Relaxed structures from a DFT study of interstitial H near the interface of Si3N4 on the polar faces of GaN

They can include metastable forms and reference structures, such as a clean host or a free molecule. Learned potentials proposed many of the starting structures, and made any amorphous part.

A periodic cell (Ga75H22N146Si50, charge -1), relaxed in r2SCAN:
293
Lattice="11.4786 0 0 -0.4415 11.4701 0 -0.2932 -0.2245 23.9293" pbc="T T T"
H 7.227 10.29 0.019
N 10.148 1.215 0.449
N -0.001 6.59 0.576
N 9.162 4.383 0.694
N 1.672 0.417 0.848
N 6.979 1.955 0.805
N 3.825 2.708 0.835
N 0.745 3.545 0.842
N 6.117 4.974 0.763
N 2.148 8.838 0.821
N 10.523 9.614 0.784
N 4.292 11.081 0.765
N 3.041 5.764 0.876
N 8.287 7.342 0.931
N 5.249 8.068 0.886
N 7.403 10.392 1.008
Ga 8.728 2.483 1.244
Ga 9.219 10.958 1.308
Ga 6.513 0.261 1.439
Ga 3.364 0.893 1.437
Ga 0.387 1.664 1.356
Ga 5.676 3.165 1.398
Ga 10.931 4.851 1.426
Ga 4.738 6.251 1.406
Ga 1.758 7.011 1.356
Ga 10.119 7.818 1.35
Ga 0.826 10.166 1.376
Ga 2.563 4.07 1.459
Ga 7.831 5.546 1.459
Ga 3.899 9.33 1.472
Ga 6.983 8.603 1.551
N 0.344 1.729 3.339
N 8.785 2.493 3.271
N 10.954 4.817 3.349
N 10.092 7.836 3.315
N 9.208 10.926 3.294
N 6.521 0.186 3.397
N 3.464 0.939 3.396
N 5.642 3.253 3.365
N 2.557 3.991 3.407
N 7.863 5.539 3.382
N 4.804 6.309 3.381
N 1.679 7.079 3.35
N 3.896 9.355 3.398
N 0.803 10.111 3.356
N 6.989 8.603 3.458
Ga 1.672 0.44 3.977
Ga 10.08 1.226 3.987
Ga 7 1.987 3.951
Ga 3.89 2.725 4.021
Ga 0.791 3.497 3.997
Ga 9.197 4.255 3.983
Ga 6.09 5.021 4.016
Ga 3.012 5.797 3.973
Ga -0.064 6.59 4.013
Ga 8.338 7.326 4.014
Ga 5.216 8.076 4.049
Ga 2.111 8.851 4.012
Ga 10.519 9.636 3.971
Ga 7.445 10.418 3.999
Ga 4.332 11.148 4.045
N 6.998 1.981 5.927
N 9.205 4.269 5.935
N 3.014 5.798 5.943
N 10.52 9.641 5.933
N 1.68 0.45 5.954
N 10.084 1.217 5.954
N 3.894 2.736 5.974
N 0.801 3.504 5.954
N 6.106 5.027 5.96
N -0.075 6.576 5.962
N 8.334 7.338 5.956
N 5.218 8.09 5.985
N 2.123 8.869 5.964
N 7.446 10.408 5.954
N 4.335 11.153 5.992
Ga 6.552 0.203 6.594
Ga 3.438 0.959 6.616
Ga 0.372 1.725 6.619
Ga 8.754 2.486 6.583
Ga 5.665 3.238 6.589
Ga 2.57 4.018 6.596
Ga 10.972 4.782 6.589
Ga 7.875 5.547 6.563
Ga 4.775 6.295 6.596
Ga 1.705 7.079 6.588
Ga 10.095 7.872 6.598
Ga 6.995 8.62 6.573
Ga 3.887 9.366 6.606
Ga 0.801 10.145 6.614
Ga 9.208 10.905 6.607
N 8.755 2.496 8.536
N 5.663 3.236 8.54
N 10.989 4.788 8.541
N 7.875 5.564 8.5
N 4.785 6.287 8.543
N 1.714 7.085 8.53
N 10.105 7.902 8.547
N 6.993 8.626 8.517
N 3.89 9.355 8.545
N 6.544 0.193 8.556
N 3.442 0.964 8.57
N 0.384 1.727 8.592
N 2.574 4.017 8.555
N 0.812 10.145 8.585
N 9.21 10.907 8.567
Ga 9.202 4.3 9.129
Ga -0.057 6.599 9.138
Ga 8.332 7.353 9.123
Ga 5.231 8.081 9.14
Ga 10.082 1.226 9.194
Ga 6.989 1.978 9.187
Ga 3.893 2.748 9.216
Ga 0.831 3.513 9.242
Ga 6.124 5.016 9.159
Ga 3.01 5.799 9.2
Ga 2.132 8.856 9.217
Ga 7.44 10.396 9.189
Ga 4.315 11.139 9.174
Ga 1.702 0.44 9.276
Ga 10.542 9.677 9.284
N 8.347 7.379 11.036
N 10.061 1.246 11.132
N 9.2 4.344 11.051
N 6.142 4.986 11.109
N 3.007 5.804 11.143
N -0.057 6.637 11.055
N 5.249 8.049 11.074
N 4.278 11.095 11.108
N 1.713 0.429 11.25
N 6.994 1.965 11.152
N 3.895 2.757 11.168
N 0.83 3.53 11.237
N 2.15 8.832 11.167
N 7.43 10.396 11.156
N 10.553 9.743 11.312
Ga 6.476 0.16 11.714
Ga 8.775 2.57 11.701
Ga 10.964 4.872 11.66
Ga 7.873 5.625 11.721
Ga 4.798 6.255 11.711
Ga 10.095 7.898 11.739
Ga 7.001 8.588 11.709
Ga 0.351 1.713 11.849
Ga 5.666 3.218 11.778
Ga 1.677 7.055 11.819
Ga 3.934 9.284 11.752
Ga 3.483 0.962 11.863
Ga 2.607 4.055 11.931
Ga 9.128 11.004 11.874
Ga 0.933 10.104 12
H 3.718 1.105 13.433
H 0.208 1.524 13.384
N 6.118 0.013 13.546
N 8.953 2.961 13.55
N 10.804 5.208 13.587
N 8.09 5.779 13.632
N 5.022 6.109 13.603
N 10.007 7.821 13.635
N 6.993 8.281 13.597
N 1.41 7.138 13.736
N 4.067 8.692 13.736
N 2.96 4.288 13.799
N 9.042 0.001 13.925
N 5.589 3.136 13.862
N 1.567 9.829 13.919
H -0.006 4.541 14.013
H 6.562 3.39 14.075
Si 9.163 4.581 14.088
H 4.272 9.627 14.123
Si 8.412 7.421 14.16
Si 5.501 7.616 14.205
Si -0.203 6.843 14.284
Si 4.565 4.656 14.364
H 0.463 2.669 14.464
Si 2.388 8.351 14.481
H 9.343 10.978 14.485
Si 5.625 1.337 14.589
Si 6.978 11.176 14.614
Si 8.855 1.724 14.714
N 0.562 3.421 15.148
Si 0.883 10.626 15.201
N 7.278 1.376 15.281
Si 2.186 3.921 15.274
N 1.519 0.832 15.472
N 10.661 10.668 15.651
N 3.381 2.737 15.83
N 9.22 4.344 15.754
N 4.672 0.464 15.891
N 10.112 1.858 15.907
N 5.695 7.65 15.914
N 8.484 7.845 15.866
N 6.609 10.169 15.914
N -0.357 6.799 16.029
N 4.724 4.829 16.091
Si 10.635 3.484 16.188
N 2.809 8.054 16.158
Si -0.094 0.818 16.278
Si 3.023 1.178 16.261
H 9.06 5.136 16.363
N 1.972 5.263 16.404
Si 7.051 8.581 16.443
N 1.296 10.048 16.802
Si 9.831 7.581 16.916
Si 4.368 7.928 16.913
Si 5.289 10.861 16.911
Si 4.55 3.329 16.974
H 6.452 2.063 17.058
Si 3.459 5.381 17.222
Si 0.548 5.792 17.212
Si -0.341 10.198 17.269
N 4.258 9.587 17.504
N -0.38 4.22 17.626
Si 2.497 9.21 17.575
N 5.718 2.358 17.707
H 6.869 6.055 17.834
N 2.606 1.344 17.911
N 10.328 8.927 17.934
N -0.125 0.313 17.991
N 9.452 6.439 18.114
N 4.061 6.692 18.116
N 7.113 8.768 18.148
N 6.881 0.118 18.159
N 3.51 3.972 18.187
H 2.071 0.597 18.327
N 0.688 6.768 18.647
H 8.761 2.143 18.657
Si 7.977 5.992 18.803
Si 2.668 2.716 18.941
Si 7.398 10.36 18.875
Si 5.937 1.272 19.14
N 9.667 2.206 19.113
Si 10.084 3.894 19.062
N 2.045 8.972 19.226
N 8.367 4.417 19.339
Si 10.381 0.682 19.413
Si 10.656 6.534 19.404
N 9 10.672 19.497
Si 10.14 9.296 19.646
Si 6.529 8.117 19.709
Si 4.258 6.254 19.848
N 5.002 -0.046 19.931
N 1.271 2.994 19.949
N 3.8 2.295 20.136
N 10.938 4.976 20.093
N 5.438 4.891 20.171
N 2.554 5.683 20.244
N 7.515 6.85 20.249
Si 1.801 7.311 20.18
N 9.901 7.779 20.32
N 4.931 7.917 20.253
N 6.661 9.752 20.309
N 6.404 2.47 20.361
Si 7.11 4.04 20.425
N 2.136 0.343 20.483
Si 1.715 10.095 20.502
Si 1.14 4.634 20.599
N -0.018 9.882 20.627
Si 3.778 0.716 20.797
Si 4.892 3.358 20.752
Si 4.794 9.744 20.773
Si 1.125 1.597 21.044
N 10.986 0.93 21.14
H 2.84 7.804 21.093
H -0.384 10.666 21.176
Si 8.703 7.365 21.47
H 0.142 8.217 21.613
N 3.158 9.967 21.614
N 0.607 7.313 21.654
Si 7.264 10.081 21.913
N 8.362 0.274 22.143
N 7.346 4.281 22.177
N 0.753 4.8 22.33
N 8.203 8.733 22.333
N 4.512 3.636 22.415
N 9.507 6.002 22.388
N 5.537 10.144 22.395
H 7.555 0.818 22.468
N 4.088 0.952 22.475
Si 9.798 1.247 22.487
N 1.667 2.285 22.541
N 10.098 3.015 22.532
H 5.494 6.121 22.57
Si -0.208 6.192 22.67
Si 8.944 4.376 22.84
Si 5.778 4.717 22.935
Si 4.057 10.835 22.934
Si 3.418 2.408 23.035
Si 0.368 3.333 23.042
H 1.896 8.599 23.727
H 10.154 9.367 23.692
H 7.948 7.266 23.847
H 4.999 7.895 23.795

A periodic cell (Ga75H22N146Si50, charge -1), relaxed in r2SCAN:
293
Lattice="11.4786 0 0 -0.4415 11.4701 0 -0.2932 -0.2245 23.9293" pbc="T T T"
H 7.234 10.404 0.044
N 10.183 1.246 0.451
N 0.043 6.645 0.544
N 9.2 4.432 0.689
N 7.036 2.013 0.829
N 3.844 2.724 0.846
N 0.774 3.583 0.835
N 6.136 5.001 0.774
N 10.553 9.659 0.806
N 1.726 0.446 0.904
N 3.064 5.801 0.885
N 8.315 7.383 0.934
N 5.277 8.109 0.923
N 4.422 11.207 0.948
N 2.132 8.863 0.958
N 7.438 10.443 1.032
Ga 8.774 2.534 1.26
Ga 10.148 7.858 1.349
Ga 9.249 10.998 1.325
Ga 0.43 1.695 1.362
Ga 5.699 3.189 1.411
Ga 10.967 4.895 1.415
Ga 4.762 6.293 1.419
Ga 1.783 7.034 1.409
Ga 0.842 10.211 1.449
Ga 6.582 0.338 1.522
Ga 3.422 0.924 1.506
Ga 2.602 4.097 1.455
Ga 7.853 5.584 1.455
Ga 3.931 9.408 1.488
Ga 7.011 8.652 1.561
N 8.82 2.528 3.288
N 10.982 4.852 3.342
N 10.12 7.864 3.319
N 9.24 10.956 3.313
N 0.369 1.762 3.35
N 5.667 3.278 3.382
N 2.584 4.019 3.411
N 7.888 5.568 3.382
N 4.827 6.336 3.396
N 1.702 7.098 3.391
N 3.924 9.385 3.439
N 0.822 10.146 3.414
N 6.576 0.23 3.471
N 3.486 0.973 3.46
N 7.019 8.637 3.473
Ga 1.694 0.476 4.009
Ga 10.109 1.256 4.002
Ga 7.036 2.03 3.984
Ga 3.915 2.757 4.045
Ga 0.818 3.529 3.999
Ga 9.227 4.29 3.984
Ga 6.114 5.049 4.02
Ga 3.039 5.818 3.991
Ga -0.044 6.617 4.029
Ga 8.362 7.354 4.015
Ga 2.142 8.879 4.034
Ga 10.54 9.662 3.994
Ga 7.481 10.446 4.029
Ga 5.24 8.106 4.059
Ga 4.368 11.176 4.068
N 9.227 4.29 5.94
N 1.696 0.473 5.984
N 10.105 1.236 5.97
N 7.021 2.01 5.956
N 3.914 2.761 5.997
N 0.82 3.524 5.96
N 6.127 5.047 5.967
N 3.034 5.815 5.959
N -0.059 6.594 5.977
N 8.354 7.356 5.962
N 5.24 8.107 6
N 2.141 8.887 5.987
N 10.536 9.658 5.955
N 7.471 10.424 5.982
N 4.357 11.174 6.019
Ga 6.573 0.223 6.604
Ga 3.459 0.979 6.627
Ga 0.39 1.746 6.633
Ga 8.777 2.508 6.594
Ga 5.684 3.261 6.603
Ga 2.586 4.036 6.608
Ga 10.991 4.8 6.596
Ga 7.895 5.566 6.564
Ga 4.796 6.312 6.601
Ga 1.723 7.096 6.596
Ga 10.111 7.889 6.609
Ga 7.015 8.635 6.582
Ga 3.908 9.383 6.615
Ga 0.819 10.163 6.627
Ga 9.229 10.924 6.623
N 8.768 2.504 8.547
N 11 4.795 8.548
N 7.888 5.572 8.503
N 4.796 6.294 8.55
N 1.724 7.093 8.54
N 7.005 8.632 8.527
N 6.557 0.202 8.568
N 3.454 0.975 8.585
N 0.396 1.736 8.606
N 5.674 3.245 8.553
N 2.583 4.025 8.567
N 10.116 7.911 8.558
N 3.901 9.363 8.556
N 0.824 10.155 8.6
N 9.224 10.916 8.582
Ga 9.213 4.307 9.129
Ga -0.047 6.606 9.138
Ga 8.342 7.36 9.123
Ga 5.241 8.087 9.141
Ga 10.095 1.233 9.201
Ga 7 1.986 9.191
Ga 3.904 2.757 9.223
Ga 0.841 3.52 9.248
Ga 6.136 5.024 9.159
Ga 3.021 5.806 9.2
Ga 2.143 8.864 9.22
Ga 7.451 10.403 9.19
Ga 4.326 11.148 9.175
Ga 1.716 0.45 9.286
Ga 10.554 9.685 9.29
N 8.35 7.376 11.036
N 10.068 1.241 11.139
N 9.202 4.34 11.05
N 6.146 4.985 11.108
N 3.009 5.8 11.145
N -0.057 6.633 11.056
N 5.249 8.044 11.075
N 4.28 11.094 11.11
N 6.996 1.961 11.158
N 3.9 2.759 11.177
N 0.832 3.526 11.243
N 2.152 8.83 11.174
N 7.434 10.393 11.157
N 1.723 0.43 11.268
N 10.559 9.742 11.32
Ga 6.48 0.154 11.712
Ga 8.777 2.562 11.693
Ga 10.964 4.865 11.652
Ga 7.875 5.621 11.712
Ga 4.8 6.249 11.705
Ga 10.097 7.897 11.731
Ga 7.001 8.585 11.7
Ga 3.937 9.282 11.747
Ga 5.673 3.218 11.781
Ga 1.677 7.049 11.809
Ga 3.496 0.965 11.865
Ga 0.355 1.71 11.855
Ga 2.606 4.052 11.929
Ga 9.129 10.998 11.874
Ga 0.936 10.102 12.004
H 3.773 1.117 13.446
H 0.207 1.512 13.39
N 6.098 -0.023 13.538
N 8.945 2.939 13.542
N 10.792 5.185 13.58
N 8.081 5.762 13.625
N 5.008 6.087 13.598
N 9.997 7.806 13.624
N 6.982 8.264 13.583
N 1.398 7.116 13.727
N 4.062 8.669 13.73
N 2.944 4.265 13.802
N 9.023 -0.023 13.921
N 5.578 3.124 13.862
N 1.574 9.807 13.931
H -0.017 4.521 14.003
H 6.548 3.372 14.091
Si 9.148 4.559 14.075
Si 8.399 7.405 14.14
H 4.267 9.604 14.12
Si 5.495 7.594 14.189
Si -0.219 6.819 14.258
H 0.441 2.65 14.445
Si 4.551 4.635 14.36
Si 2.386 8.322 14.461
H 9.325 10.955 14.476
Si 5.589 1.308 14.568
Si 6.956 11.153 14.609
Si 8.83 1.697 14.697
N 0.544 3.386 15.148
Si 0.89 10.596 15.216
N 7.253 1.354 15.262
Si 2.174 3.881 15.272
N 1.52 0.8 15.486
N 10.664 10.637 15.638
N 9.191 4.307 15.74
N 3.376 2.716 15.836
N 8.463 7.834 15.841
N 4.656 0.437 15.895
N 10.09 1.816 15.892
N 5.693 7.62 15.896
N 6.581 10.143 15.905
N -0.393 6.749 16.001
N 4.704 4.809 16.087
N 2.807 8.008 16.137
Si 10.601 3.436 16.167
Si -0.105 0.79 16.266
Si 3.02 1.159 16.274
H 9.031 5.091 16.358
N 1.95 5.214 16.413
Si 7.034 8.563 16.433
N 1.279 10.007 16.835
Si 9.799 7.549 16.88
Si 4.374 7.889 16.896
Si 5.272 10.841 16.914
H 6.451 2.047 17.027
Si 4.55 3.311 16.978
Si 0.485 5.706 17.149
Si 3.444 5.346 17.222
Si -0.371 10.172 17.259
Si 2.492 9.127 17.533
N 4.237 9.548 17.505
N 11.051 4.177 17.608
N 5.737 2.355 17.693
H 6.788 6.02 17.835
N 2.604 1.336 17.916
N 10.296 8.887 17.898
N -0.153 0.287 17.974
N 6.888 0.104 18.129
N 9.377 6.407 18.069
N 4.058 6.663 18.091
N 7.083 8.738 18.14
N 3.52 3.949 18.21
H 2.081 0.588 18.343
H 8.744 2.102 18.604
N 0.571 6.684 18.575
Si 7.911 5.967 18.785
Si 7.374 10.336 18.858
Si 2.706 2.678 18.983
Si 5.969 1.283 19.132
N 9.63 2.173 19.098
Si 10.041 3.855 19.052
N 2.013 8.792 19.198
N 8.34 4.407 19.331
Si 10.359 0.656 19.405
Si 10.539 6.472 19.363
N 8.975 10.646 19.471
Si 10.087 9.265 19.598
Si 6.49 8.095 19.717
Si 4.275 6.257 19.827
N 5.065 0.007 19.905
N 1.287 3.029 19.946
Si 1.583 7.244 19.896
N 10.899 4.945 20.081
N 3.776 2.225 20.214
N 5.403 4.863 20.189
N 2.55 5.846 20.247
N 7.493 6.832 20.242
N 4.891 7.893 20.25
N 9.882 7.748 20.292
N 6.651 9.73 20.299
N 2.072 0.339 20.408
N 6.42 2.473 20.356
Si 7.093 4.048 20.441
Si 1.677 10.08 20.381
N -0.05 9.871 20.509
Si 1.115 4.641 20.598
Si 4.804 9.806 20.724
Si 3.747 0.543 20.834
Si 4.889 3.295 20.772
Si 1.115 1.601 21.029
N 10.969 0.929 21.122
H -0.394 10.67 21.056
N 3.149 10.056 21.253
N 0.702 7.366 21.534
Si 8.689 7.358 21.464
H 0.171 8.236 21.49
Si 7.23 10.07 21.922
N 8.361 0.263 22.158
N 7.364 4.308 22.181
N 0.774 4.827 22.314
N 8.195 8.726 22.317
N 4.552 3.552 22.443
N 9.554 6.028 22.364
N 5.51 10.14 22.372
N 3.985 0.799 22.537
H 7.555 0.809 22.484
Si 9.799 1.252 22.491
N 1.656 2.276 22.533
N 10.117 3.031 22.523
H 5.441 6.08 22.561
Si -0.153 6.242 22.641
Si 8.973 4.399 22.836
Si 5.777 4.695 22.95
Si 3.43 2.324 23.047
Si 0.385 3.346 23.038
Si 4.019 10.688 23.096
H 3.326 9.409 23.363
H 10.218 9.43 23.713
H 5.007 7.952 23.832
H 7.967 7.323 23.852
H 1.885 8.651 23.869

A periodic cell (Ga75H22N146Si50, net moment 1 μB), relaxed in r2SCAN:
293
Lattice="11.4786 0 0 -0.4415 11.4701 0 -0.2932 -0.2245 23.9293" pbc="T T T"
H 7.226 10.337 0.029
N 10.182 1.243 0.445
N 0.047 6.637 0.542
N 9.2 4.417 0.682
N 7.014 1.976 0.804
N 3.858 2.726 0.846
N 0.777 3.576 0.844
N 6.146 4.989 0.762
N 2.19 8.869 0.836
N 10.561 9.646 0.79
N 4.348 11.104 0.799
N 1.71 0.447 0.863
N 3.072 5.786 0.862
N 8.321 7.365 0.926
N 5.283 8.088 0.892
N 7.441 10.416 1.015
Ga 8.758 2.508 1.253
Ga 9.253 10.982 1.317
Ga 0.422 1.689 1.368
Ga 5.71 3.181 1.412
Ga 10.966 4.883 1.423
Ga 4.767 6.272 1.413
Ga 1.802 7.042 1.363
Ga 10.151 7.852 1.35
Ga 0.864 10.194 1.385
Ga 6.56 0.286 1.471
Ga 3.402 0.91 1.457
Ga 2.601 4.095 1.468
Ga 7.859 5.569 1.459
Ga 3.939 9.351 1.492
Ga 7.016 8.629 1.556
N 0.368 1.75 3.343
N 8.811 2.514 3.272
N 10.979 4.841 3.341
N 1.705 7.098 3.349
N 10.118 7.855 3.311
N 9.235 10.946 3.299
N 6.551 0.207 3.417
N 3.491 0.956 3.41
N 5.668 3.269 3.371
N 2.583 4.011 3.41
N 7.887 5.557 3.379
N 4.827 6.325 3.383
N 3.924 9.372 3.413
N 0.829 10.131 3.363
N 7.016 8.621 3.461
Ga 1.696 0.458 3.986
Ga 10.104 1.244 3.995
Ga 7.027 2.007 3.966
Ga 3.914 2.742 4.03
Ga 0.815 3.518 4
Ga 9.223 4.275 3.984
Ga 6.113 5.038 4.02
Ga 3.035 5.816 3.983
Ga -0.039 6.611 4.016
Ga 8.363 7.343 4.016
Ga 2.135 8.87 4.02
Ga 10.545 9.655 3.976
Ga 7.472 10.434 4.011
Ga 5.242 8.091 4.057
Ga 4.358 11.165 4.06
N 7.015 1.994 5.935
N 9.222 4.28 5.934
N 3.028 5.811 5.947
N 10.536 9.652 5.937
N 1.696 0.462 5.961
N 10.101 1.228 5.958
N 3.909 2.749 5.98
N 0.817 3.516 5.955
N 6.121 5.038 5.961
N -0.059 6.588 5.962
N 8.351 7.349 5.957
N 5.234 8.101 5.991
N 2.137 8.88 5.97
N 7.463 10.418 5.962
N 4.35 11.164 6.003
Ga 6.567 0.213 6.6
Ga 3.453 0.971 6.623
Ga 0.387 1.736 6.624
Ga 8.771 2.497 6.588
Ga 5.68 3.249 6.593
Ga 2.584 4.029 6.6
Ga 10.987 4.794 6.591
Ga 7.891 5.558 6.563
Ga 4.79 6.305 6.599
Ga 1.719 7.091 6.594
Ga 10.11 7.883 6.601
Ga 7.01 8.629 6.577
Ga 3.901 9.375 6.612
Ga 0.816 10.156 6.621
Ga 9.224 10.915 6.612
N 8.761 2.497 8.539
N 5.669 3.239 8.543
N 10.995 4.793 8.542
N 7.881 5.567 8.499
N 4.789 6.291 8.545
N 1.719 7.092 8.536
N 6.997 8.629 8.52
N 6.55 0.196 8.562
N 3.447 0.97 8.578
N 0.392 1.729 8.598
N 2.58 4.022 8.559
N 10.111 7.907 8.551
N 3.893 9.359 8.551
N 0.819 10.152 8.593
N 9.217 10.91 8.572
Ga 9.207 4.302 9.124
Ga -0.053 6.604 9.139
Ga 8.335 7.357 9.119
Ga 5.233 8.085 9.14
Ga 10.089 1.228 9.196
Ga 6.994 1.98 9.188
Ga 3.899 2.753 9.217
Ga 0.836 3.516 9.241
Ga 6.128 5.019 9.154
Ga 3.014 5.803 9.2
Ga 2.135 8.862 9.224
Ga 7.445 10.398 9.188
Ga 4.319 11.143 9.176
Ga 1.709 0.445 9.286
Ga 10.548 9.682 9.286
N 9.195 4.336 11.046
N 8.338 7.376 11.034
N 10.062 1.239 11.136
N 6.136 4.984 11.104
N 3.001 5.801 11.145
N -0.064 6.635 11.058
N 5.237 8.046 11.076
N 4.273 11.092 11.112
N 6.989 1.959 11.155
N 3.893 2.758 11.172
N 0.826 3.526 11.238
N 2.14 8.832 11.181
N 7.426 10.391 11.156
N 1.717 0.428 11.271
N 10.552 9.741 11.32
Ga 10.957 4.865 11.646
Ga 6.473 0.152 11.713
Ga 8.77 2.56 11.691
Ga 7.867 5.617 11.703
Ga 4.793 6.25 11.704
Ga 10.085 7.897 11.73
Ga 6.989 8.585 11.701
Ga 5.665 3.218 11.776
Ga 1.671 7.051 11.818
Ga 3.925 9.281 11.755
Ga 3.49 0.965 11.864
Ga 0.348 1.711 11.854
Ga 2.6 4.052 11.924
Ga 9.123 10.997 11.87
Ga 0.926 10.103 12.015
H 3.777 1.126 13.446
H 0.201 1.525 13.392
N 6.093 -0.018 13.543
N 8.937 2.939 13.542
N 10.781 5.189 13.577
N 8.065 5.756 13.618
N 5.001 6.093 13.6
N 9.975 7.807 13.627
N 6.962 8.268 13.588
N 1.388 7.12 13.74
N 4.042 8.669 13.749
N 2.942 4.265 13.8
N 9.015 -0.019 13.932
N 5.57 3.13 13.867
H -0.026 4.528 13.998
N 1.568 9.805 13.964
H 6.541 3.378 14.093
Si 9.138 4.559 14.071
Si 8.374 7.397 14.133
H 4.247 9.606 14.131
Si 5.473 7.602 14.197
Si -0.233 6.825 14.251
H 0.436 2.663 14.442
Si 4.546 4.643 14.358
Si 2.369 8.324 14.498
H 9.319 10.957 14.477
Si 5.583 1.318 14.564
Si 6.947 11.162 14.617
Si 8.823 1.703 14.703
N 0.542 3.394 15.152
N 7.244 1.362 15.27
Si 2.167 3.897 15.269
Si 0.908 10.589 15.26
N 1.531 0.797 15.503
N 10.678 10.65 15.646
N 9.188 4.316 15.74
N 8.424 7.806 15.842
N 4.639 0.449 15.894
N 10.089 1.831 15.895
N 3.353 2.734 15.86
N 5.655 7.643 15.91
N 6.565 10.157 15.921
N -0.406 6.765 15.997
N 4.698 4.83 16.09
Si 10.601 3.454 16.17
N 2.772 8.036 16.191
Si -0.099 0.808 16.256
Si 3.018 1.169 16.288
H 9.014 5.104 16.348
N 1.949 5.246 16.396
Si 7.009 8.568 16.433
Si 9.775 7.549 16.854
Si 4.336 7.93 16.907
N 1.271 10.009 16.923
Si 5.237 10.856 16.908
Si 4.529 3.34 16.982
H 6.417 2.063 17.058
Si 0.499 5.749 17.138
Si 3.438 5.387 17.212
Si -0.384 10.199 17.268
N 11.068 4.21 17.606
N 4.222 9.574 17.551
N 5.693 2.372 17.713
Si 2.482 9.17 17.695
N 10.219 8.918 17.834
N 2.602 1.326 17.941
H 6.816 6.052 17.868
N -0.164 0.316 17.974
N 6.804 0.126 18.138
N 9.409 6.44 18.101
N 4.049 6.694 18.113
N 7.073 8.762 18.146
N 3.49 3.99 18.209
H 2.118 0.56 18.389
N 0.622 6.767 18.559
H 8.73 2.152 18.711
Si 7.946 5.982 18.809
Si 7.31 10.378 18.841
Si 2.682 2.706 18.951
Si 5.888 1.285 19.145
N 9.658 2.213 19.121
Si 10.076 3.888 19.051
N 8.368 4.422 19.348
Si 10.367 0.685 19.401
Si 10.606 6.519 19.362
N 8.906 10.713 19.417
N 2.105 8.847 19.451
Si 9.962 9.316 19.478
Si 6.518 8.123 19.719
Si 4.289 6.274 19.833
Si 1.618 7.259 19.938
N 5.017 -0.059 19.96
N 1.309 3.005 19.982
N 3.828 2.258 20.127
N 10.953 4.984 20.066
N 5.44 4.894 20.169
N 2.568 5.846 20.281
N 7.554 6.884 20.256
N 9.906 7.825 20.283
N 4.931 7.903 20.289
N 6.669 9.752 20.319
N -0.157 9.974 20.293
N 6.411 2.469 20.364
Si 7.121 4.027 20.44
N 2.143 0.271 20.567
Si 1.146 4.639 20.619
Si 3.785 0.679 20.825
Si 4.899 3.351 20.755
Si 4.858 9.771 20.829
Si 1.677 10.01 20.866
N 10.992 0.924 21.131
Si 1.147 1.565 21.076
H -0.562 10.514 21.066
N 0.654 7.322 21.514
Si 8.727 7.391 21.49
H 0.124 8.185 21.506
N 3.312 9.926 21.691
Si 7.326 10.12 21.915
N 8.406 0.309 22.129
N 7.376 4.301 22.175
H 1.028 9.734 22.199
N 0.788 4.824 22.327
N 8.281 8.779 22.32
N 4.523 3.644 22.411
N 9.562 6.035 22.355
N 5.646 10.19 22.44
H 7.593 0.833 22.473
N 4.118 0.948 22.494
Si 9.83 1.269 22.5
N 10.141 3.04 22.52
N 1.689 2.293 22.553
H 5.514 6.126 22.561
Si -0.154 6.222 22.657
Si 8.98 4.397 22.835
Si 5.796 4.726 22.941
Si 4.152 10.85 22.981
Si 3.448 2.405 23.054
Si 0.402 3.349 23.053
H 1.941 8.671 23.742
H 10.201 9.407 23.698
H 7.972 7.286 23.846
H 5.024 7.916 23.801
